Relaxed structures: C2/m CuAl(001) on Pm-3m RbGeI3(100)

6 cells of CuAl(001) on 4 of RbGeI3(100), with [100] along [001]; the film is strained by −2.4% and −4.4% in the plane and +3.0% along its normal. The learned potential PET-MAD placed the film on the substrate, for up to three pairs of terminations. DFT then relaxed up to 6 Å on each side of the interface, with the rest of the substrate held and the rest of the film rigid, and the same atoms of each slab alone.

The interface (90 Al, 90 Cu, 16 Ge, 48 I and 16 Rb atoms), relaxed in r2SCAN+rVV10:
260
Lattice="0 11.6519 0 -11.6519 0 0 0 0 53.76" pbc="T T F"
I -3.675 0.191 6.535
I -3.675 6.017 6.535
Ge -2.766 2.737 6.72
Ge -2.766 8.563 6.72
I -0.131 2.449 7.145
I -0.131 8.275 7.145
I -3.428 3.052 9.41
I -3.428 8.878 9.41
I -8.545 2.946 9.505
I -8.545 8.772 9.505
Rb -11.451 5.503 9.68
Rb -11.451 11.329 9.68
Rb -5.93 0.075 9.853
Rb -5.93 5.901 9.853
I -8.739 0 12.438
I -2.913 0 12.438
Ge -8.739 2.913 12.438
I -5.826 2.913 12.438
Ge -2.913 2.913 12.438
I 0 2.913 12.438
I -8.739 5.826 12.438
I -2.913 5.826 12.438
Ge -8.739 8.739 12.438
I -5.826 8.739 12.438
Ge -2.913 8.739 12.438
I 0 8.739 12.438
Rb -5.826 0 15.351
Rb 0 0 15.351
I -8.739 2.913 15.351
I -2.913 2.913 15.351
Rb -5.826 5.826 15.351
Rb 0 5.826 15.351
I -8.739 8.739 15.351
I -2.913 8.739 15.351
I -8.739 0 18.263
I -2.913 0 18.263
Ge -8.739 2.913 18.263
I -5.826 2.913 18.263
Ge -2.913 2.913 18.263
I 0 2.913 18.263
I -8.739 5.826 18.263
I -2.913 5.826 18.263
Ge -8.739 8.739 18.263
I -5.826 8.739 18.263
Ge -2.913 8.739 18.263
I 0 8.739 18.263
Rb -5.826 0 21.177
Rb 0 0 21.177
I -8.739 2.913 21.177
I -2.913 2.913 21.177
Rb -5.826 5.826 21.177
Rb 0 5.826 21.177
I -8.739 8.739 21.177
I -2.913 8.739 21.177
I -8.739 0 24.089
I -2.913 0 24.089
Ge -8.739 2.913 24.089
I -5.826 2.913 24.089
Ge -2.913 2.913 24.089
I 0 2.913 24.089
I -8.739 5.826 24.089
I -2.913 5.826 24.089
Ge -8.739 8.739 24.089
I -5.826 8.739 24.089
Ge -2.913 8.739 24.089
I 0 8.739 24.089
Rb -5.876 0.108 26.359
Rb -11.551 0.088 26.504
Rb -0.06 5.805 26.563
Rb -5.95 5.968 26.66
I -2.587 2.848 27.044
I -3.032 8.451 26.959
I -8.868 2.878 27.088
I -8.767 9.042 27.072
I -5.546 3.005 29.326
I -5.601 10.181 29.545
I -9.302 6.353 29.701
I -1.579 10.509 29.67
Ge -9.511 1.947 30.204
Ge -9.398 10.944 30.362
Cu -7.474 2.74 31.266
Cu -3.669 2.675 31.323
Cu -11.42 2.772 31.33
Cu -9.425 8.467 31.312
Cu -9.445 4.401 31.385
Cu -5.546 8.422 31.406
Cu -1.673 8.481 31.359
Cu -3.629 10.179 31.395
Cu -1.717 4.307 31.509
Cu -5.54 4.373 31.496
Cu -11.385 10.144 31.465
Cu -7.437 10.139 31.454
Al -11.21 0.601 32.532
Al -7.584 0.59 32.566
Al -3.679 0.52 32.724
Al -1.704 2.288 32.673
Al -5.529 6.383 32.722
Al -1.702 6.386 32.665
Al -9.45 6.319 32.825
Al -11.4 8.233 32.825
Al -7.481 8.235 32.846
Al -3.599 8.277 32.847
Al -5.571 2.418 32.878
Al -9.423 2.581 32.89
Al -11.437 4.483 33.074
Al -7.47 4.478 33.095
Al -3.608 4.464 33.101
Al -9.425 10.252 33.119
Al -5.613 10.278 33.222
Al -1.608 10.293 33.198
Cu -9.427 0.686 34.405
Cu -1.693 0.695 34.43
Cu -11.398 2.292 34.397
Cu -11.403 6.508 34.446
Cu -5.557 0.678 34.484
Cu -7.502 2.276 34.464
Cu -3.609 2.295 34.48
Cu -7.491 6.503 34.453
Cu -3.611 6.508 34.459
Cu -9.441 8.133 34.468
Cu -5.542 8.107 34.538
Cu -1.685 8.105 34.524
Al -11.38 0.074 35.749
Al -7.509 0.035 35.788
Al -3.614 0.033 35.793
Al -9.451 2.953 35.787
Al -5.562 2.96 35.796
Al -1.661 2.959 35.775
Cu -11.379 4.407 35.786
Cu -7.506 4.407 35.789
Cu -3.615 4.403 35.789
Al -5.558 5.839 35.789
Al -1.675 5.835 35.793
Al -9.446 5.863 35.809
Al -11.38 8.793 35.797
Al -7.503 8.797 35.8
Al -3.608 8.817 35.829
Cu -9.45 10.242 35.793
Cu -5.564 10.242 35.833
Cu -1.656 10.254 35.811
Cu -9.448 0.733 37.118
Cu -5.564 0.733 37.118
Cu -1.68 0.733 37.118
Cu -11.39 6.559 37.118
Cu -7.506 6.559 37.118
Cu -3.622 6.559 37.118
Cu -11.377 2.331 37.199
Cu -7.494 2.331 37.199
Cu -3.61 2.331 37.199
Cu -9.435 8.157 37.199
Cu -5.551 8.157 37.199
Cu -1.668 8.157 37.199
Al -11.396 4.376 38.452
Al -7.512 4.376 38.452
Al -3.628 4.376 38.452
Al -9.454 10.202 38.452
Al -5.57 10.202 38.452
Al -1.686 10.202 38.452
Al -11.385 0.5 38.692
Al -7.501 0.5 38.692
Al -3.617 0.5 38.692
Al -9.443 6.326 38.692
Al -5.559 6.326 38.692
Al -1.675 6.326 38.692
Al -9.431 2.447 38.931
Al -5.547 2.447 38.931
Al -1.663 2.447 38.931
Al -11.373 8.273 38.931
Al -7.489 8.273 38.931
Al -3.605 8.273 38.931
Cu -9.449 4.492 40.184
Cu -5.565 4.492 40.184
Cu -1.681 4.492 40.184
Cu -11.391 10.318 40.184
Cu -7.507 10.318 40.184
Cu -3.623 10.318 40.184
Cu -9.438 0.264 40.264
Cu -5.553 0.264 40.264
Cu -1.67 0.264 40.264
Cu -11.38 6.089 40.264
Cu -7.496 6.089 40.264
Cu -3.612 6.089 40.264
Al -11.385 0.967 41.597
Al -7.502 0.967 41.597
Al -3.618 0.967 41.597
Cu -9.441 2.403 41.581
Cu -5.557 2.403 41.581
Cu -1.674 2.403 41.581
Al -11.384 3.841 41.564
Al -7.5 3.841 41.564
Al -3.616 3.841 41.564
Al -9.444 6.793 41.597
Al -5.559 6.793 41.597
Al -1.676 6.793 41.597
Cu -11.383 8.229 41.581
Cu -7.499 8.229 41.581
Cu -3.615 8.229 41.581
Al -9.442 9.667 41.564
Al -5.558 9.667 41.564
Al -1.674 9.667 41.564
Cu -9.443 0.305 42.944
Cu -5.559 0.305 42.944
Cu -1.675 0.305 42.944
Cu -9.442 4.543 42.894
Cu -5.558 4.543 42.894
Cu -1.674 4.543 42.894
Cu -11.385 6.13 42.944
Cu -7.501 6.13 42.944
Cu -3.617 6.13 42.944
Cu -11.384 10.369 42.894
Cu -7.5 10.369 42.894
Cu -3.616 10.369 42.894
Al -9.441 2.357 44.183
Al -5.557 2.357 44.183
Al -1.673 2.357 44.183
Al -11.383 8.183 44.183
Al -7.499 8.183 44.183
Al -3.615 8.183 44.183
Al -11.383 4.298 44.441
Al -7.499 4.298 44.441
Al -3.615 4.298 44.441
Al -9.441 10.124 44.441
Al -5.557 10.124 44.441
Al -1.673 10.124 44.441
Al -11.383 0.422 44.696
Al -7.5 0.422 44.696
Al -3.616 0.422 44.696
Al -9.441 6.248 44.696
Al -5.558 6.248 44.696
Al -1.674 6.248 44.696
Cu -11.383 2.482 45.969
Cu -7.499 2.482 45.969
Cu -3.615 2.482 45.969
Cu -9.442 4.032 46.035
Cu -5.558 4.032 46.035
Cu -1.674 4.032 46.035
Cu -9.441 8.308 45.969
Cu -5.557 8.308 45.969
Cu -1.673 8.308 45.969
Cu -11.384 9.858 46.035
Cu -7.5 9.858 46.035
Cu -3.616 9.858 46.035
Al -9.442 1.767 47.197
Al -5.558 1.767 47.197
Al -1.674 1.767 47.197
Al -11.384 7.593 47.197
Al -7.5 7.593 47.197
Al -3.616 7.593 47.197
Cu -11.386 0.353 47.257
Cu -7.502 0.353 47.257
Cu -3.618 0.353 47.257
Al -11.385 4.744 47.286
Al -7.501 4.744 47.286
Al -3.617 4.744 47.286
Cu -9.444 6.179 47.257
Cu -5.56 6.179 47.257
Cu -1.676 6.179 47.257
Al -9.443 10.57 47.286
Al -5.559 10.57 47.286
Al -1.675 10.57 47.286

The strained slab of C2/m CuAl(001) alone (90 Al and 90 Cu atoms), relaxed in r2SCAN+rVV10:
180
Lattice="0 11.6519 0 -11.6519 0 0 0 0 30.24" pbc="T T F"
Cu -11.378 2.733 7.155
Cu -7.496 2.733 7.154
Cu -3.612 2.733 7.155
Cu -9.438 4.333 7.229
Cu -5.553 4.333 7.229
Cu -1.67 4.332 7.23
Cu -9.438 8.558 7.155
Cu -5.553 8.559 7.155
Cu -1.669 8.559 7.155
Cu -11.379 10.159 7.229
Cu -7.496 10.158 7.229
Cu -3.612 10.159 7.229
Al -11.378 0.559 8.442
Al -7.496 0.56 8.441
Al -3.612 0.559 8.442
Al -9.438 6.385 8.442
Al -5.553 6.385 8.442
Al -1.669 6.386 8.441
Al -9.437 2.402 8.543
Al -5.554 2.401 8.543
Al -1.669 2.399 8.54
Al -11.379 8.228 8.543
Al -7.495 8.226 8.541
Al -3.611 8.227 8.543
Al -11.38 4.509 8.822
Al -7.495 4.51 8.821
Al -3.611 4.509 8.822
Al -9.437 10.335 8.822
Al -5.554 10.335 8.822
Al -1.669 10.336 8.821
Cu -9.438 0.696 10.201
Cu -5.554 0.696 10.201
Cu -1.67 0.696 10.201
Cu -11.379 2.332 10.201
Cu -7.495 2.332 10.202
Cu -3.611 2.332 10.201
Cu -11.38 6.522 10.201
Cu -7.496 6.522 10.201
Cu -3.612 6.522 10.201
Cu -9.437 8.158 10.201
Cu -5.553 8.158 10.201
Cu -1.669 8.158 10.201
Al -11.381 0.044 11.512
Al -7.497 0.044 11.512
Al -3.613 0.044 11.512
Al -9.435 2.98 11.55
Al -5.551 2.981 11.55
Al -1.667 2.98 11.549
Al -9.439 5.87 11.512
Al -5.555 5.87 11.512
Al -1.671 5.87 11.512
Al -11.377 8.806 11.55
Al -7.493 8.806 11.549
Al -3.609 8.806 11.55
Cu -11.379 4.422 11.561
Cu -7.495 4.422 11.561
Cu -3.611 4.422 11.561
Cu -9.437 10.248 11.561
Cu -5.553 10.248 11.561
Cu -1.669 10.248 11.56
Cu -9.443 0.736 12.86
Cu -5.559 0.736 12.86
Cu -1.675 0.736 12.86
Cu -11.373 2.334 12.941
Cu -7.489 2.334 12.941
Cu -3.605 2.334 12.941
Cu -11.385 6.561 12.86
Cu -7.501 6.561 12.86
Cu -3.617 6.561 12.86
Cu -9.431 8.16 12.941
Cu -5.547 8.16 12.941
Cu -1.663 8.16 12.941
Al -11.391 4.379 14.194
Al -7.508 4.379 14.194
Al -3.623 4.379 14.194
Al -9.449 10.205 14.194
Al -5.566 10.205 14.194
Al -1.681 10.205 14.194
Al -11.38 0.503 14.435
Al -7.496 0.503 14.435
Al -3.612 0.503 14.435
Al -9.438 6.329 14.435
Al -5.554 6.329 14.435
Al -1.671 6.329 14.435
Al -9.426 2.45 14.673
Al -5.542 2.45 14.673
Al -1.658 2.45 14.673
Al -11.368 8.276 14.673
Al -7.484 8.276 14.673
Al -3.6 8.276 14.673
Cu -9.444 4.494 15.926
Cu -5.56 4.494 15.926
Cu -1.676 4.494 15.926
Cu -11.386 10.32 15.926
Cu -7.502 10.32 15.926
Cu -3.618 10.32 15.926
Cu -9.433 0.266 16.006
Cu -5.549 0.266 16.006
Cu -1.665 0.266 16.006
Cu -11.375 6.092 16.006
Cu -7.491 6.092 16.006
Cu -3.607 6.092 16.006
Al -11.38 0.97 17.339
Al -7.497 0.97 17.339
Al -3.613 0.97 17.339
Cu -9.437 2.406 17.323
Cu -5.553 2.406 17.323
Cu -1.669 2.406 17.323
Al -11.379 3.844 17.306
Al -7.495 3.844 17.306
Al -3.611 3.844 17.306
Al -9.439 6.796 17.339
Al -5.555 6.796 17.339
Al -1.671 6.796 17.339
Cu -11.378 8.232 17.323
Cu -7.495 8.232 17.323
Cu -3.611 8.232 17.323
Al -9.437 9.67 17.306
Al -5.553 9.67 17.306
Al -1.669 9.67 17.306
Cu -9.437 4.546 18.636
Cu -5.553 4.546 18.636
Cu -1.669 4.546 18.636
Cu -11.379 10.372 18.636
Cu -7.495 10.372 18.636
Cu -3.611 10.372 18.636
Cu -9.438 0.307 18.686
Cu -5.554 0.307 18.686
Cu -1.67 0.307 18.686
Cu -11.38 6.133 18.686
Cu -7.496 6.133 18.686
Cu -3.612 6.133 18.686
Al -9.436 2.36 19.925
Al -5.552 2.36 19.925
Al -1.669 2.36 19.925
Al -11.378 8.186 19.925
Al -7.494 8.186 19.925
Al -3.61 8.186 19.925
Al -11.378 4.301 20.183
Al -7.494 4.301 20.183
Al -3.61 4.301 20.183
Al -9.436 10.127 20.183
Al -5.552 10.127 20.183
Al -1.668 10.127 20.183
Al -11.379 0.425 20.438
Al -7.495 0.425 20.438
Al -3.611 0.425 20.438
Al -9.437 6.251 20.438
Al -5.553 6.251 20.438
Al -1.669 6.251 20.438
Cu -11.378 2.485 21.711
Cu -7.494 2.485 21.711
Cu -3.61 2.485 21.711
Cu -9.436 8.311 21.711
Cu -5.552 8.311 21.711
Cu -1.668 8.311 21.711
Cu -9.437 4.035 21.777
Cu -5.553 4.035 21.777
Cu -1.669 4.035 21.777
Cu -11.379 9.861 21.777
Cu -7.495 9.861 21.777
Cu -3.611 9.861 21.777
Al -9.437 1.77 22.939
Al -5.553 1.77 22.939
Al -1.669 1.77 22.939
Al -11.379 7.596 22.939
Al -7.495 7.596 22.939
Al -3.611 7.596 22.939
Cu -11.381 0.355 22.999
Cu -7.497 0.355 22.999
Cu -3.613 0.355 22.999
Al -11.38 4.747 23.028
Al -7.496 4.747 23.028
Al -3.612 4.747 23.028
Cu -9.439 6.181 22.999
Cu -5.555 6.181 22.999
Cu -1.671 6.181 22.999
Al -9.438 10.573 23.028
Al -5.554 10.573 23.028
Al -1.67 10.573 23.028

The interface (90 Al, 90 Cu, 16 Ge, 48 I and 16 Rb atoms), relaxed in r2SCAN+rVV10:
260
Lattice="0 11.6519 0 -11.6519 0 0 0 0 56" pbc="T T F"
I -3.675 0.191 7.272
I -3.675 6.017 7.272
Ge -2.766 2.737 7.457
Ge -2.766 8.563 7.457
I -0.131 2.449 7.882
I -0.131 8.275 7.882
I -3.428 3.052 10.147
I -3.428 8.878 10.147
I -8.545 2.946 10.242
I -8.545 8.772 10.242
Rb -11.451 5.503 10.418
Rb -11.451 11.329 10.418
Rb -5.93 0.075 10.59
Rb -5.93 5.901 10.59
I -8.739 0 13.175
I -2.913 0 13.175
Ge -8.739 2.913 13.175
I -5.826 2.913 13.175
Ge -2.913 2.913 13.175
I 0 2.913 13.175
I -8.739 5.826 13.175
I -2.913 5.826 13.175
Ge -8.739 8.739 13.175
I -5.826 8.739 13.175
Ge -2.913 8.739 13.175
I 0 8.739 13.175
Rb -5.826 0 16.088
Rb 0 0 16.088
I -8.739 2.913 16.088
I -2.913 2.913 16.088
Rb -5.826 5.826 16.088
Rb 0 5.826 16.088
I -8.739 8.739 16.088
I -2.913 8.739 16.088
I -8.739 0 19.001
I -2.913 0 19.001
Ge -8.739 2.913 19.001
I -5.826 2.913 19.001
Ge -2.913 2.913 19.001
I 0 2.913 19.001
I -8.739 5.826 19.001
I -2.913 5.826 19.001
Ge -8.739 8.739 19.001
I -5.826 8.739 19.001
Ge -2.913 8.739 19.001
I 0 8.739 19.001
Rb -5.826 0 21.914
Rb 0 0 21.914
I -8.739 2.913 21.914
I -2.913 2.913 21.914
Rb -5.826 5.826 21.914
Rb 0 5.826 21.914
I -8.739 8.739 21.914
I -2.913 8.739 21.914
I -8.739 0 24.826
I -2.913 0 24.826
Ge -8.739 2.913 24.826
I -5.826 2.913 24.826
Ge -2.913 2.913 24.826
I 0 2.913 24.826
I -8.739 5.826 24.826
I -2.913 5.826 24.826
Ge -8.739 8.739 24.826
I -5.826 8.739 24.826
Ge -2.913 8.739 24.826
I 0 8.739 24.826
Rb -5.835 5.762 27.108
Rb -5.803 11.597 27.082
Rb -11.596 5.831 27.221
Rb -11.568 11.514 27.294
I -3.001 3.018 27.739
I -8.738 2.941 27.829
I -8.73 8.734 27.806
I -2.912 8.836 27.769
I -1.515 6.245 30.538
I -5.564 0.512 30.56
I -1.516 0.64 30.562
I -5.559 6.513 30.571
Ge -8.424 3.411 31.071
Ge -10.303 9.239 31.057
Al -4.592 1.913 32.83
Al -0.679 1.951 32.831
Al -4.587 4.939 32.764
Al -0.674 4.878 32.753
Al -8.393 5.094 32.836
Al -2.456 7.732 32.818
Al -6.385 10.704 32.763
Al -2.464 10.762 32.758
Al -10.316 10.92 32.833
Al -8.404 1.781 32.903
Cu -10.318 3.403 32.88
Al -10.305 7.599 32.884
Al -6.385 7.795 32.851
Cu -8.403 9.235 32.89
Cu -6.555 3.418 33.008
Cu -0.499 9.239 33.021
Cu -2.676 3.414 33.062
Cu -4.374 9.241 33.054
Cu -10.375 1.305 34.244
Cu -10.371 5.504 34.173
Cu -2.574 5.536 34.18
Cu -8.338 7.133 34.246
Cu -4.466 7.125 34.249
Cu -8.338 11.333 34.181
Cu -4.48 11.361 34.179
Cu -6.435 1.288 34.298
Cu -2.587 1.297 34.251
Cu -6.428 5.54 34.258
Cu -0.619 7.112 34.296
Cu -0.629 11.362 34.262
Al -10.32 3.345 35.495
Al -6.449 3.333 35.543
Al -8.385 9.17 35.498
Al -0.61 9.154 35.55
Al -2.569 3.325 35.576
Al -4.488 9.15 35.574
Al -8.399 5.274 35.742
Al -10.311 11.094 35.738
Al -4.481 5.286 35.763
Al -0.636 5.272 35.756
Al -6.417 11.101 35.758
Al -2.577 11.111 35.764
Al -8.393 1.426 35.983
Al -4.506 1.409 36.023
Al -0.624 1.426 36.021
Al -6.432 7.25 36.025
Al -2.551 7.234 36.025
Al -10.315 7.252 35.979
Cu -8.389 3.457 37.28
Cu -4.507 3.458 37.292
Cu -0.608 3.459 37.277
Cu -10.326 5.066 37.344
Cu -6.44 5.065 37.34
Cu -10.319 9.283 37.284
Cu -6.448 9.285 37.277
Cu -2.549 9.283 37.292
Cu -8.383 10.892 37.34
Cu -0.617 10.893 37.339
Cu -2.559 5.057 37.372
Cu -4.498 10.882 37.372
Al -10.324 2.801 38.646
Al -6.44 2.801 38.646
Al -2.557 2.801 38.646
Al -8.382 8.627 38.646
Al -4.498 8.627 38.646
Al -0.615 8.627 38.646
Cu -8.382 1.363 38.663
Cu -4.498 1.363 38.663
Cu -0.614 1.363 38.663
Al -8.384 5.753 38.679
Al -4.5 5.753 38.679
Al -0.616 5.753 38.679
Cu -10.324 7.189 38.663
Cu -6.44 7.189 38.663
Cu -2.556 7.189 38.663
Al -10.326 11.579 38.679
Al -6.442 11.579 38.679
Al -2.558 11.579 38.679
Cu -8.388 3.503 39.978
Cu -4.504 3.503 39.978
Cu -0.62 3.503 39.978
Cu -10.33 9.329 39.978
Cu -6.446 9.329 39.978
Cu -2.562 9.329 39.978
Cu -10.318 5.102 40.059
Cu -6.434 5.102 40.059
Cu -2.55 5.102 40.059
Cu -8.376 10.928 40.059
Cu -4.492 10.928 40.059
Cu -0.608 10.928 40.059
Al -8.395 1.321 41.312
Al -4.511 1.321 41.312
Al -0.627 1.321 41.312
Al -10.337 7.147 41.312
Al -6.453 7.147 41.312
Al -2.569 7.147 41.312
Al -10.326 3.271 41.553
Al -6.442 3.271 41.553
Al -2.558 3.271 41.553
Al -8.384 9.097 41.553
Al -4.5 9.097 41.553
Al -0.616 9.097 41.553
Al -8.371 5.218 41.791
Al -4.488 5.218 41.791
Al -0.604 5.218 41.791
Al -10.313 11.044 41.791
Al -6.43 11.044 41.791
Al -2.546 11.044 41.791
Cu -10.331 1.436 43.044
Cu -6.447 1.436 43.044
Cu -2.563 1.436 43.044
Cu -8.389 7.262 43.044
Cu -4.505 7.262 43.044
Cu -0.622 7.262 43.044
Cu -8.378 3.034 43.124
Cu -4.494 3.034 43.124
Cu -0.61 3.034 43.124
Cu -10.32 8.86 43.124
Cu -6.436 8.86 43.124
Cu -2.552 8.86 43.124
Al -8.385 0.774 44.41
Al -4.501 0.774 44.41
Al -0.617 0.774 44.41
Cu -8.382 5.173 44.411
Cu -4.498 5.173 44.411
Cu -0.615 5.173 44.411
Al -10.327 6.6 44.41
Al -6.443 6.6 44.41
Al -2.559 6.6 44.41
Cu -10.324 10.999 44.411
Cu -6.441 10.999 44.411
Cu -2.557 10.999 44.411
Al -10.324 3.743 44.452
Al -6.44 3.743 44.452
Al -2.556 3.743 44.452
Al -8.382 9.568 44.452
Al -4.498 9.568 44.452
Al -0.614 9.568 44.452
Cu -10.325 1.464 45.735
Cu -6.441 1.464 45.735
Cu -2.557 1.464 45.735
Cu -8.383 7.29 45.735
Cu -4.499 7.29 45.735
Cu -0.615 7.29 45.735
Cu -8.383 3.069 45.759
Cu -4.499 3.069 45.759
Cu -0.615 3.069 45.759
Cu -10.325 8.895 45.759
Cu -6.441 8.895 45.759
Cu -2.557 8.895 45.759
Al -8.383 5.108 47.075
Al -4.499 5.108 47.075
Al -0.615 5.108 47.075
Al -10.325 10.934 47.075
Al -6.441 10.934 47.075
Al -2.557 10.934 47.075
Al -8.383 1.353 47.384
Al -4.499 1.353 47.384
Al -0.615 1.353 47.384
Al -10.325 7.179 47.384
Al -6.441 7.179 47.384
Al -2.557 7.179 47.384
Al -10.324 3.214 47.509
Al -6.441 3.214 47.509
Al -2.557 3.214 47.509
Al -8.382 9.04 47.509
Al -4.498 9.04 47.509
Al -0.615 9.04 47.509
Cu -10.325 5.253 48.7
Cu -6.441 5.253 48.7
Cu -2.557 5.253 48.7
Cu -8.383 11.079 48.7
Cu -4.499 11.079 48.7
Cu -0.615 11.079 48.7
Cu -10.324 1.053 48.775
Cu -6.44 1.053 48.775
Cu -2.556 1.053 48.775
Cu -8.382 6.879 48.775
Cu -4.498 6.879 48.775
Cu -0.614 6.879 48.775

The strained slab of C2/m CuAl(001) alone (90 Al and 90 Cu atoms), relaxed in r2SCAN+rVV10:
180
Lattice="0 11.6519 0 -11.6519 0 0 0 0 30.24" pbc="T T F"
Cu -10.323 3.401 7.226
Cu -6.44 3.401 7.226
Cu -2.555 3.401 7.226
Al -8.382 4.834 7.201
Al -4.498 4.833 7.2
Al -0.613 4.834 7.201
Cu -8.382 9.227 7.226
Cu -4.498 9.227 7.226
Cu -0.613 9.227 7.226
Al -10.323 10.66 7.201
Al -6.44 10.66 7.201
Al -2.555 10.659 7.2
Al -8.382 1.987 7.307
Al -4.497 1.987 7.307
Al -0.614 1.987 7.307
Al -10.323 7.813 7.307
Al -6.44 7.813 7.307
Al -2.556 7.813 7.307
Cu -10.323 5.538 8.419
Cu -6.44 5.538 8.418
Cu -2.556 5.538 8.418
Cu -8.382 11.364 8.419
Cu -4.497 11.364 8.418
Cu -0.614 11.364 8.418
Cu -10.323 1.273 8.498
Cu -6.44 1.273 8.497
Cu -2.556 1.273 8.497
Cu -8.382 7.099 8.497
Cu -4.498 7.099 8.497
Cu -0.614 7.099 8.497
Al -10.323 3.329 9.78
Al -6.439 3.329 9.78
Al -2.555 3.329 9.78
Al -8.381 9.155 9.78
Al -4.497 9.155 9.78
Al -0.614 9.155 9.78
Al -8.382 5.279 10.029
Al -4.498 5.279 10.029
Al -0.614 5.279 10.029
Al -10.324 11.105 10.029
Al -6.44 11.105 10.029
Al -2.556 11.105 10.029
Al -8.381 1.405 10.269
Al -4.497 1.405 10.269
Al -0.613 1.405 10.269
Al -10.323 7.231 10.269
Al -6.439 7.231 10.269
Al -2.555 7.231 10.269
Cu -8.381 3.444 11.524
Cu -4.497 3.444 11.524
Cu -0.613 3.444 11.524
Cu -10.323 9.27 11.524
Cu -6.439 9.27 11.524
Cu -2.555 9.27 11.524
Cu -10.324 5.054 11.602
Cu -6.44 5.054 11.602
Cu -2.556 5.054 11.603
Cu -8.382 10.88 11.602
Cu -4.498 10.88 11.603
Cu -0.614 10.88 11.602
Cu -8.38 1.365 12.918
Cu -4.496 1.365 12.918
Cu -0.612 1.365 12.918
Al -10.323 2.803 12.901
Al -6.439 2.803 12.901
Al -2.555 2.803 12.901
Al -8.382 5.755 12.934
Al -4.498 5.755 12.934
Al -0.614 5.755 12.934
Cu -10.322 7.191 12.918
Cu -6.438 7.191 12.918
Cu -2.554 7.191 12.918
Al -8.381 8.629 12.901
Al -4.497 8.629 12.901
Al -0.613 8.629 12.901
Al -10.324 11.581 12.934
Al -6.44 11.581 12.934
Al -2.556 11.581 12.934
Cu -8.386 3.505 14.233
Cu -4.502 3.505 14.233
Cu -0.618 3.505 14.233
Cu -10.328 9.331 14.233
Cu -6.444 9.331 14.233
Cu -2.56 9.331 14.233
Cu -10.316 5.104 14.314
Cu -6.432 5.104 14.314
Cu -2.548 5.104 14.314
Cu -8.374 10.93 14.314
Cu -4.49 10.93 14.314
Cu -0.606 10.93 14.314
Al -8.393 1.323 15.567
Al -4.509 1.323 15.567
Al -0.625 1.323 15.567
Al -10.335 7.149 15.567
Al -6.451 7.149 15.567
Al -2.567 7.149 15.567
Al -10.324 3.273 15.808
Al -6.44 3.273 15.808
Al -2.556 3.273 15.808
Al -8.382 9.099 15.808
Al -4.498 9.099 15.808
Al -0.614 9.099 15.808
Al -8.37 5.22 16.046
Al -4.486 5.22 16.046
Al -0.602 5.22 16.046
Al -10.312 11.046 16.046
Al -6.428 11.046 16.046
Al -2.544 11.046 16.046
Cu -10.33 1.438 17.299
Cu -6.446 1.438 17.299
Cu -2.562 1.438 17.299
Cu -8.388 7.264 17.299
Cu -4.504 7.264 17.299
Cu -0.62 7.264 17.299
Cu -8.376 3.036 17.379
Cu -4.492 3.036 17.379
Cu -0.608 3.036 17.379
Cu -10.318 8.862 17.379
Cu -6.434 8.862 17.379
Cu -2.55 8.862 17.379
Al -8.383 0.776 18.665
Al -4.499 0.776 18.665
Al -0.615 0.776 18.665
Al -10.322 3.745 18.707
Al -6.438 3.745 18.707
Al -2.554 3.745 18.707
Cu -8.381 5.175 18.666
Cu -4.497 5.175 18.666
Cu -0.613 5.175 18.666
Al -10.325 6.602 18.665
Al -6.441 6.602 18.665
Al -2.557 6.602 18.665
Al -8.38 9.57 18.707
Al -4.496 9.57 18.707
Al -0.612 9.57 18.707
Cu -10.323 11.001 18.666
Cu -6.439 11.001 18.666
Cu -2.555 11.001 18.666
Cu -10.323 1.466 19.991
Cu -6.439 1.466 19.991
Cu -2.555 1.466 19.991
Cu -8.382 3.071 20.014
Cu -4.497 3.071 20.014
Cu -0.614 3.071 20.014
Cu -8.381 7.292 19.991
Cu -4.497 7.292 19.991
Cu -0.613 7.292 19.991
Cu -10.323 8.897 20.014
Cu -6.44 8.897 20.014
Cu -2.556 8.897 20.014
Al -8.381 5.11 21.33
Al -4.497 5.11 21.33
Al -0.613 5.11 21.33
Al -10.323 10.936 21.33
Al -6.439 10.936 21.33
Al -2.555 10.936 21.33
Al -8.381 1.355 21.639
Al -4.497 1.355 21.639
Al -0.614 1.355 21.639
Al -10.323 7.181 21.639
Al -6.439 7.181 21.639
Al -2.555 7.181 21.639
Al -10.323 3.216 21.764
Al -6.439 3.216 21.764
Al -2.555 3.216 21.764
Al -8.381 9.042 21.764
Al -4.497 9.042 21.764
Al -0.613 9.042 21.764
Cu -10.322 1.055 23.03
Cu -6.438 1.055 23.03
Cu -2.554 1.055 23.03
Cu -10.323 5.255 22.955
Cu -6.439 5.255 22.955
Cu -2.555 5.255 22.955
Cu -8.38 6.881 23.03
Cu -4.496 6.881 23.03
Cu -0.612 6.881 23.03
Cu -8.381 11.081 22.955
Cu -4.497 11.081 22.955
Cu -0.613 11.081 22.955
